Relaxed structures from a DFT study of these cases:
- bulk polar (Pca21) HfO2; stress-free
- bulk CsCl-type CoAl; stress-free
- a shorted capacitor of polar (Pca21) HfO2 (001) between CoAl(110) electrodes; 8 cation planes thick, CsCl-type CoAl strained to fit the film, abrupt single-domain model

They can include metastable forms, forms that only their symmetry keeps from distorting, and reference structures, such as a clean host or a free molecule. Many lattices were held, and may come from another functional. Learned potentials proposed many of the starting structures, and made any amorphous part.

A periodic stack of film and electrode (40 Al, 40 Co, 48 Hf and 96 O atoms), relaxed in r2SCAN+rVV10 with its third lattice vector free:
224
Lattice="5.2214 0 0 0 15.0354 0 0.7418 4.2161 31.0833" pbc="T T T"
Hf 2.409 7.579 0.022
Hf 2.409 12.646 0.084
Hf 5.014 4.923 0.164
O 3.281 0.937 0.583
O 0.686 1.654 0.573
O 3.332 10.911 0.597
O 0.688 6.619 0.724
O 0.684 11.598 0.67
O 3.282 5.937 0.771
O 3.98 8.566 1.177
O 1.364 9.02 1.164
O 1.339 14.036 1.246
O 3.943 3.512 1.267
O 1.362 3.978 1.291
O 3.967 13.578 1.252
Hf 0.172 2.587 2.528
Hf 0.15 7.62 2.512
Hf 2.777 9.948 2.48
Hf 0.156 12.629 2.536
Hf 2.774 14.982 2.505
Hf 2.762 4.936 2.584
O 4.547 0.868 3.131
O 1.943 11.684 3.112
O 1.929 1.647 3.16
O 4.545 5.887 3.175
O 1.91 6.662 3.187
O 4.525 10.911 3.151
O 3.828 8.569 3.726
O 1.226 9.014 3.718
O 3.851 3.541 3.778
O 1.225 3.974 3.786
O 3.838 13.589 3.753
O 1.235 14.011 3.753
Hf 2.42 7.624 5.033
Hf 5.031 9.945 5.021
Hf 2.432 12.639 5.028
Hf 5.042 14.953 5.037
Hf 2.426 2.61 5.06
Hf 5.037 4.927 5.061
O 3.267 10.903 5.647
O 0.655 11.681 5.629
O 3.27 0.873 5.651
O 0.654 1.652 5.661
O 3.26 5.886 5.656
O 0.655 6.667 5.665
O 3.963 3.551 6.294
O 1.354 3.989 6.295
O 3.966 8.565 6.258
O 1.352 9.008 6.255
O 3.969 13.576 6.267
O 1.359 14.011 6.269
Hf 5.382 7.62 7.544
Hf 2.772 9.942 7.537
Hf 5.385 12.634 7.541
Hf 2.775 14.959 7.548
Hf 5.388 2.613 7.569
Hf 2.776 4.93 7.568
O 4.546 10.896 8.148
O 1.936 11.681 8.148
O 1.943 1.663 8.16
O 4.551 5.881 8.161
O 1.938 6.674 8.156
O 4.551 15.904 8.156
O 3.852 3.548 8.807
O 1.241 3.995 8.808
O 3.843 8.564 8.779
O 1.236 9.003 8.775
O 3.849 13.575 8.779
O 1.234 14.015 8.783
Hf 5.036 9.935 10.043
Hf 2.426 12.643 10.046
Hf 2.421 2.617 10.081
Hf 5.031 4.926 10.08
Hf 2.425 7.61 10.055
Hf 5.036 14.968 10.059
O 0.634 1.683 10.642
O 3.245 5.861 10.643
O 0.636 6.686 10.642
O 3.259 10.893 10.647
O 0.647 11.685 10.646
O 3.246 15.891 10.642
O 3.951 3.54 11.327
O 1.341 4.003 11.328
O 3.966 8.558 11.295
O 1.345 9.005 11.289
O 3.955 13.573 11.291
O 1.355 14.019 11.297
Hf 2.773 9.938 12.529
Hf 5.382 12.637 12.529
Hf 5.398 2.619 12.591
Hf 2.787 4.924 12.591
Hf 5.396 7.597 12.564
Hf 2.786 14.981 12.566
O 4.604 5.818 13.077
O 2.001 6.732 13.065
O 4.56 10.875 13.128
O 1.95 11.701 13.125
O 4.614 15.845 13.062
O 1.994 16.762 13.073
O 3.848 8.555 13.806
O 1.263 9.039 13.81
O 3.874 13.537 13.809
O 1.237 14.02 13.805
O 3.886 3.531 13.857
O 1.276 4.012 13.857
Hf 2.401 7.611 15.034
Hf 5.004 9.924 15.004
Hf 2.394 12.646 15
Hf 5.011 14.964 15.033
Hf 2.427 2.59 15.079
Hf 5.037 4.955 15.081
O 0.529 6.845 15.324
O 3.135 15.731 15.312
O 3.157 5.789 15.418
O 0.545 16.789 15.413
O 3.205 10.874 15.564
O 0.596 11.697 15.561
O 3.865 8.577 16.348
O 1.254 13.992 16.341
O 3.945 3.504 16.367
O 1.333 4.041 16.369
O 1.246 9.084 16.379
O 3.854 13.489 16.375
O 4.807 5.654 17.429
Hf 5.348 7.595 17.386
Hf 2.732 14.984 17.373
O 2.203 16.93 17.419
Hf 5.435 2.575 17.461
Hf 2.823 4.962 17.472
Hf 2.744 10.035 17.457
Hf 5.353 12.536 17.45
O 2.038 6.846 17.628
O 4.65 15.723 17.605
O 4.597 10.745 17.937
O 1.983 11.821 17.942
Al 5.439 5.478 19.237
Al 2.831 17.098 19.236
Co 1.771 7.436 19.59
Co 4.391 15.137 19.56
Al 0.495 9.366 19.944
Co 1.816 11.259 19.889
Co 4.426 11.31 19.885
Al 3.104 13.207 19.919
Co 4.245 3.691 19.974
Co 1.649 3.865 19.973
Co 4.436 7.486 19.994
Co 1.811 15.09 19.952
Al 0.489 13.25 20.139
Al 3.048 5.647 20.221
Al 3.098 9.314 20.155
Al 5.653 16.95 20.197
Al 5.706 7.515 21.949
Al 3.096 15.062 21.892
Al 3.042 3.777 22.02
Al 5.651 3.779 22.005
Al 3.084 7.519 22.044
Al 3.093 11.281 22.01
Al 5.704 11.292 22.012
Al 5.692 15.063 21.998
Co 1.732 5.656 22.136
Co 4.398 5.652 22.12
Co 1.767 9.411 22.108
Co 4.414 9.406 22.116
Co 1.802 13.169 22.087
Co 4.379 13.16 22.077
Co 1.795 16.935 22.073
Co 4.334 16.931 22.095
Co 1.787 15.035 24.041
Co 4.367 15.031 24.022
Co 1.758 3.774 24.101
Co 4.376 3.774 24.101
Al 3.072 5.654 24.111
Al 5.681 5.655 24.138
Co 1.768 7.543 24.107
Co 4.389 7.538 24.124
Al 3.084 9.416 24.144
Co 1.778 11.288 24.129
Co 4.388 11.286 24.13
Al 3.08 13.155 24.141
Al 5.693 13.156 24.125
Al 3.068 16.925 24.117
Al 5.682 16.921 24.05
Al 5.69 9.418 24.182
Al 5.682 15.035 26.021
Al 3.071 3.748 26.144
Al 3.073 15.047 26.139
Co 1.736 16.918 26.092
Co 4.403 16.921 26.086
Al 5.685 3.756 26.16
Co 1.77 5.641 26.154
Co 4.38 5.639 26.158
Al 3.079 7.526 26.179
Al 5.688 7.536 26.178
Co 1.804 9.42 26.213
Co 4.353 9.416 26.22
Al 3.077 11.306 26.237
Al 5.687 11.29 26.229
Co 1.774 13.167 26.201
Co 4.377 13.167 26.195
Co 4.528 15.142 28.042
Co 1.616 15.133 28.053
Al 3.07 16.867 28.061
Co 4.395 18.79 28.141
Al 3.076 5.576 28.232
Co 4.374 7.438 28.173
Co 1.79 7.45 28.154
Al 5.686 9.391 28.168
Co 1.757 18.794 28.156
Al 5.693 5.624 28.256
Co 1.818 11.216 28.265
Co 4.327 11.218 28.256
Al 5.683 13.109 28.293
Al 3.064 13.362 28.42
Al 3.084 9.334 28.852
Al 5.686 16.926 28.895
O 1.762 12.687 29.716
O 4.371 12.725 29.678
O 1.827 8.305 29.888
O 4.333 8.337 29.896
O 1.733 17.846 29.891
O 4.411 17.893 29.876
Hf 3.156 6.917 31.032
Hf 5.786 14.156 31.021
Hf 5.761 19.162 31.064
